Relaxed crystal structures

SrBi2B4O10 (P-1), relaxed in r2SCAN:
{"group": "P-1", "cell": {"a": 6.813, "b": 6.898, "c": 9.823, "alpha": 96.15, "beta": 109.1, "gamma": 101.6}, "sites": [["Sr", "2i", 0.0343, 0.349, 0.166], ["Bi", "2i", 0.2653, 0.8612, 0.336], ["Bi", "2i", 0.3017, 0.4777, 0.5979], ["B", "2i", 0.1541, 0.892, 0.6326], ["B", "2i", 0.2005, 0.1997, 0.8248], ["B", "2i", 0.3975, 0.7044, 0.0731], ["B", "2i", 0.4135, 0.2496, 0.0956], ["O", "2i", 0.0596, 0.3169, 0.7493], ["O", "2i", 0.0822, 0.6842, 0.6056], ["O", "2i", 0.115, 0.9849, 0.7516], ["O", "2i", 0.211, 0.6681, 0.0947], ["O", "2i", 0.2201, 0.2083, 0.982], ["O", "2i", 0.2513, 0.9939, 0.5516], ["O", "2i", 0.3552, 0.6073, 0.4143], ["O", "2i", 0.3965, 0.7271, 0.9331], ["O", "2i", 0.4126, 0.2797, 0.8176], ["O", "2i", 0.4224, 0.2771, 0.2363]]}

Bi25BO40 (P23), relaxed in r2SCAN:
{"group": "P23", "cell": {"a": 10.178}, "sites": [["B", "1a", 0, 0, 0], ["Bi", "1b", 0.5, 0.5, 0.5], ["Bi", "12j", 0.1695, 0.3112, 0.0154], ["Bi", "12j", 0.6808, 0.8245, 0.5148], ["O", "12j", 0.131, 0.2432, 0.486], ["O", "12j", 0.6388, 0.7564, 0.9836], ["O", "4e", 0.198, 0.198, 0.198], ["O", "4e", 0.6832, 0.6832, 0.6832], ["O", "4e", 0.9134, 0.9134, 0.9134], ["O", "4e", 0.3868, 0.3868, 0.3868]]}

Bi25GaO40 (P23), no spin, relaxed in r2SCAN:
{"group": "P23", "cell": {"a": 10.247}, "sites": [["Ga", "1a", 0, 0, 0], ["Bi", "1b", 0.5, 0.5, 0.5], ["Bi", "12j", 0.1728, 0.3148, 0.0144], ["Bi", "12j", 0.6799, 0.8239, 0.5164], ["O", "12j", 0.1324, 0.243, 0.4884], ["O", "12j", 0.636, 0.7499, 0.9869], ["O", "4e", 0.1927, 0.1927, 0.1927], ["O", "4e", 0.6855, 0.6855, 0.6855], ["O", "4e", 0.8944, 0.8944, 0.8944], ["O", "4e", 0.3875, 0.3875, 0.3875]]}

Sr2Bi2O7 (Fd-3m), relaxed in r2SCAN:
{"group": "Fd-3m", "origin": 2, "cell": {"a": 11.03}, "sites": [["Bi", "16c", 0, 0, 0], ["Sr", "16d", 0.5, 0.5, 0.5], ["O", "48f", 0.3257, 0.125, 0.125], ["O", "8b", 0.375, 0.375, 0.375]]}

Bi24O32(BO4)(BO3) (R3), relaxed in r2SCAN:
{"group": "R3", "cell": {"a": 14.234, "c": 17.767}, "sites": [["Bi", "9b", 0.0078, 0.1564, 0.1831], ["Bi", "9b", -0.0143, -0.1743, -0.1646], ["Bi", "9b", -0.1961, 0.0542, 0.0387], ["Bi", "9b", 0.2168, -0.0396, -0.0516], ["Bi", "9b", 0.0125, 0.1604, 0.6718], ["Bi", "9b", -0.0137, -0.1884, 0.341], ["Bi", "9b", -0.2103, 0.0505, 0.5408], ["Bi", "9b", 0.2367, -0.0312, 0.4471], ["B", "3a", 0, 0, -0.0169], ["B", "3a", 0, 0, 0.5245], ["O", "9b", -0.1551, -0.1966, 0.2975], ["O", "9b", -0.1623, -0.4451, 0.0374], ["O", "9b", -0.006, 0.3651, -0.122], ["O", "9b", 0.3413, 0.2776, -0.2002], ["O", "9b", -0.1581, -0.1949, 0.7879], ["O", "9b", -0.1638, -0.4492, 0.546], ["O", "9b", -0.0198, 0.3623, 0.3779], ["O", "9b", 0.3442, 0.2819, 0.3013], ["O", "3a", 0, 0, 0.2108], ["O", "9b", -0.1314, -0.2612, -0.067], ["O", "3a", 0, 0, 0.6939], ["O", "9b", -0.1332, -0.2704, 0.4366], ["O", "3a", 0, 0, -0.1006], ["O", "9b", 0.0622, 0.1159, 0.0129], ["O", "9b", 0.0612, 0.1128, 0.5255]]}

B2O3 (I-43d), relaxed in r2SCAN:
{"group": "I-43d", "cell": {"a": 14.48}, "sites": [["B", "16c", 0.2604, 0.2604, 0.2604], ["B", "48e", 0.3484, 0.1136, 0.2764], ["O", "48e", 0.2954, 0.1855, 0.3056], ["O", "48e", 0.3949, 0.065, 0.3432]]}

SrBiO3 (P21/c), relaxed in PBEsol:
{"group": "P2_1/n", "cell": {"a": 5.925, "b": 6.117, "c": 8.468, "beta": 90.08}, "sites": [["Sr", "4e", 0.5155, 0.5516, 0.2508], ["Bi", "2c", 0, 0.5, 0], ["Bi", "2b", 0.5, 0, 0], ["O", "4e", 0.2119, 0.1941, -0.055], ["O", "4e", 0.3108, 0.7143, -0.0613], ["O", "4e", 0.3912, -0.0446, 0.2383]]}

SrBiO3 (R-3), relaxed in r2SCAN:
{"group": "R-3", "cell": {"a": 6.105, "c": 14.569}, "sites": [["Sr", "6c", 0, 0, 0.2382], ["Bi", "3a", 0, 0, 0], ["Bi", "3b", 0, 0, 0.5], ["O", "18f", 0.0608, 0.3076, 0.0846]]}

Sr2Bi2O7 (Imma), relaxed in PBEsol:
{"group": "Imma", "cell": {"a": 7.808, "b": 10.79, "c": 7.872}, "sites": [["Sr", "4a", 0, 0, 0], ["Sr", "4c", 0.25, 0.25, 0.25], ["Bi", "4b", 0, 0, 0.5], ["Bi", "4d", 0.25, 0.25, 0.75], ["O", "4e", 0, 0.25, 0.8551], ["O", "8h", 0, 0.0958, 0.2732], ["O", "16j", 0.2136, 0.1184, 0.5575]]}

Bi2O3 (P21/c), relaxed in PBEsol:
{"group": "P2_1/c", "cell": {"a": 5.854, "b": 8.097, "c": 7.425, "beta": 112.43}, "sites": [["Bi", "4e", 0.0218, 0.1868, 0.3668], ["Bi", "4e", 0.4594, 0.5438, 0.7237], ["O", "4e", 0.2297, 0.5323, 0.9871], ["O", "4e", 0.2644, 0.5504, 0.376], ["O", "4e", 0.2772, 0.2034, 0.2073]]}

SrBiO3 (C2/m), relaxed in r2SCAN:
{"group": "I2/m", "cell": {"a": 6.062, "b": 6.044, "c": 8.522, "beta": 91.07}, "sites": [["Sr", "4i", 0.521, 0, 0.7475], ["Bi", "2a", 0, 0, 0], ["Bi", "2c", 0, 0, 0.5], ["O", "4i", -0.1101, 0, 0.236], ["O", "8j", 0.2366, 0.2431, 0.0637]]}

SrBiO3 (P42/n), relaxed in r2SCAN:
{"group": "P4_2/n", "origin": 2, "cell": {"a": 8.55, "c": 8.542}, "sites": [["Sr", "4e", 0.25, 0.75, 0.7755], ["Sr", "2a", 0.25, 0.25, 0.25], ["Sr", "2b", 0.25, 0.25, 0.75], ["Bi", "4c", 0, 0, 0], ["Bi", "4d", 0, 0, 0.5], ["O", "8g", -0.0482, 0.5369, 0.2392], ["O", "8g", -0.2391, -0.0473, 0.5481], ["O", "8g", -0.262, 0.0618, -0.0366]]}
